Relaxed structures from a DFT study of these cases:
- tetrakis(dimethylamido)hafnium adsorbed on a full inhibitor layer of ethanethiol (bound by EtSH + OH* → C2H5S* + H2O; 3.3 per nm²) on amorphous HfO2 with 6.7 OH per nm²
- the reaction Hf(NMe2)4 → HfC8H24N4(H)* (in which the surface's O-H bond parts, with what it took from the surface in brackets; Hf(NMe2)4 = tetrakis(dimethylamido)hafnium) at a full inhibitor layer of ethanethiol (bound by EtSH + OH* → C2H5S* + H2O; 3.3 per nm²) on amorphous HfO2 with 6.7 OH per nm²
- the reaction [C2H5S]* + Hf(NMe2)4 → NMe2* + [C2H5S]Hf(NMe2)3 (Hf(NMe2)4 = tetrakis(dimethylamido)hafnium) at a full inhibitor layer of ethanethiol (bound by EtSH + OH* → C2H5S* + H2O; 3.3 per nm²) on amorphous HfO2 with 6.7 OH per nm²
- the reaction O-H* + Hf(NMe2)4 → O-Hf(NMe2)3* + HNMe2 (Hf(NMe2)4 = tetrakis(dimethylamido)hafnium) at a full inhibitor layer of ethanethiol (bound by EtSH + OH* → C2H5S* + H2O; 3.3 per nm²) on amorphous HfO2 with 6.7 OH per nm²
- tetrakis(dimethylamido)hafnium adsorbed on a full inhibitor layer of ethanethiol (bound by EtSH + OH* → C2H5S* + H2O; 3.3 per nm²), less one molecule per cell, on amorphous HfO2 with 6.7 OH per nm²
- the reaction O-H* + Hf(NMe2)4 → O-Hf(NMe2)3* + HNMe2 (Hf(NMe2)4 = tetrakis(dimethylamido)hafnium) at a full inhibitor layer of ethanethiol (bound by EtSH + OH* → C2H5S* + H2O; 3.3 per nm²), less one molecule per cell, on amorphous HfO2 with 6.7 OH per nm²
- the reaction [C2H5S]* + Hf(NMe2)4 → NMe2* + [C2H5S]Hf(NMe2)3 (Hf(NMe2)4 = tetrakis(dimethylamido)hafnium) at a full inhibitor layer of ethanethiol (bound by EtSH + OH* → C2H5S* + H2O; 3.3 per nm²), less one molecule per cell, on amorphous HfO2 with 6.7 OH per nm²
- the reaction Hf(NMe2)4 → HfC8H24N4(H)* (in which the surface's O-H bond parts, with what it took from the surface in brackets; Hf(NMe2)4 = tetrakis(dimethylamido)hafnium) at a full inhibitor layer of ethanethiol (bound by EtSH + OH* → C2H5S* + H2O; 3.3 per nm²), less one molecule per cell, on amorphous HfO2 with 6.7 OH per nm²

They can include metastable forms and reference structures, such as a clean host or a free molecule. Learned potentials proposed many of the starting structures, and made any amorphous part.

A slab (C6H27Hf28NO60S2), relaxed in r2SCAN+rVV10 with the first 49 atoms held:
124
Lattice="11.0452 0 0 -0.3012 10.8186 0 0 0 30" pbc="T T F"
H 3.936 6.808 6
O 4.147 7.473 6.655
H 0.503 1.544 7.021
H 2.618 3.776 7.005
O 1.034 0.885 7.479
O 1.971 3.436 7.627
H 6.892 8.544 7.691
O 1.544 9.102 7.87
O 9.528 8.735 8.066
Hf 3.057 7.979 8.209
H 4.377 10.627 8.22
O 2.018 6.307 8.3
O 4.565 9.685 8.312
O 6.901 8.257 8.61
Hf -0.088 9.996 8.559
O 10.165 4.413 8.75
Hf 2.333 1.742 8.914
O 4.261 1.958 8.916
Hf 1.026 4.792 8.981
H 6.879 6.044 8.958
O 9.872 0.572 9.287
O 6.962 5.309 9.578
O 7.571 2.533 9.751
Hf 8.725 8.243 9.782
O 1.72 0.124 9.932
Hf 5.617 9.168 10.042
O 1.548 3.061 10.13
Hf 8.717 4.309 10.109
O 3.958 7.954 10.117
Hf 5.618 2.347 10.356
O 9.403 6.454 10.389
O 10.53 9.066 10.431
O 5.564 0.263 10.567
Hf 8.797 1.012 10.78
O 7.66 9.826 10.836
O 0.983 5.385 10.872
O 5.046 4.194 10.951
O 6.887 7.56 10.973
O 9.74 2.813 11.216
Hf 6.206 5.764 11.69
O 1.466 8.172 11.661
Hf 0.733 10.249 11.7
Hf -0.152 6.857 11.828
Hf 0.517 3.438 11.92
O 7.726 4.499 11.956
O 4.279 2.079 12.061
O 6.846 1.814 12.203
Hf 3.387 7.977 12.179
O 5.192 9.052 12.168
O 9.96 0.187 12.265
O 1 1.497 12.353
O 4.176 6.147 12.361
O 10.285 5.031 12.599
O 2.798 10.186 12.587
Hf 5.129 0.314 12.68
Hf 7.381 8.726 12.732
Hf 4.029 3.963 12.802
O 9.392 8.112 12.795
O 2.051 4.141 13.191
O 6.82 6.87 13.391
O 6.657 10.457 13.534
Hf 7.374 3.178 13.61
O 5.773 4.404 13.628
O 0.417 9.887 13.708
O 0.384 6.85 13.912
Hf 10.774 1.069 13.992
O -0.025 3.141 14.249
O 8.831 1.786 14.292
O 3.031 8.067 14.257
O 4.418 0.134 14.645
O 3.809 2.796 14.568
Hf 10.277 5.131 14.582
Hf 10.13 8.6 14.744
Hf 2.213 10.073 14.74
O 8.299 4.721 14.777
O 7.89 8.725 14.901
O 1.58 1.156 15.036
O 6.438 1.92 15.048
Hf 7.88 0.241 15.156
Hf 1.923 3.326 15.151
Hf 7.468 6.647 15.243
Hf 1.91 6.804 15.408
H 4.942 7.817 15.373
O 9.579 10.532 15.356
O 3.298 5.188 15.526
O 9.475 6.829 15.611
O 0.807 5.025 15.85
O 0.909 8.58 15.828
O 5.536 7.281 15.921
Hf 4.619 1.689 15.991
H 7.206 4.667 16.91
O 6.809 5.545 16.92
Hf 4.644 5.628 16.938
O 2.713 2.604 16.958
O 5.151 3.499 17.108
O 3.05 7.116 17.118
S 3.095 10.406 17.22
S 6.752 0.488 17.434
H 1.121 0.295 17.502
H 3.15 8.009 17.488
H 3.01 3.207 17.647
H 8.172 8.858 17.614
H 5.658 9.062 17.748
H 5.737 3.312 17.849
C 1.591 10.785 18.199
C 6.312 9.709 18.33
H 0.872 8.757 18.352
C 7.663 9.06 18.561
H 2.143 0.813 18.837
N 4.409 5.618 18.988
C 1.142 9.584 19.01
H 7.533 8.107 19.082
H 6.36 4.835 19.248
H 2.471 6.391 19.237
H 8.319 9.696 19.157
H 5.81 9.931 19.272
H 0.266 9.845 19.609
H 1.928 9.248 19.691
C 5.439 5.005 19.811
C 3.29 5.992 19.831
H 5.11 4.044 20.241
H 2.912 5.128 20.4
H 3.584 6.752 20.571
H 5.707 5.655 20.656
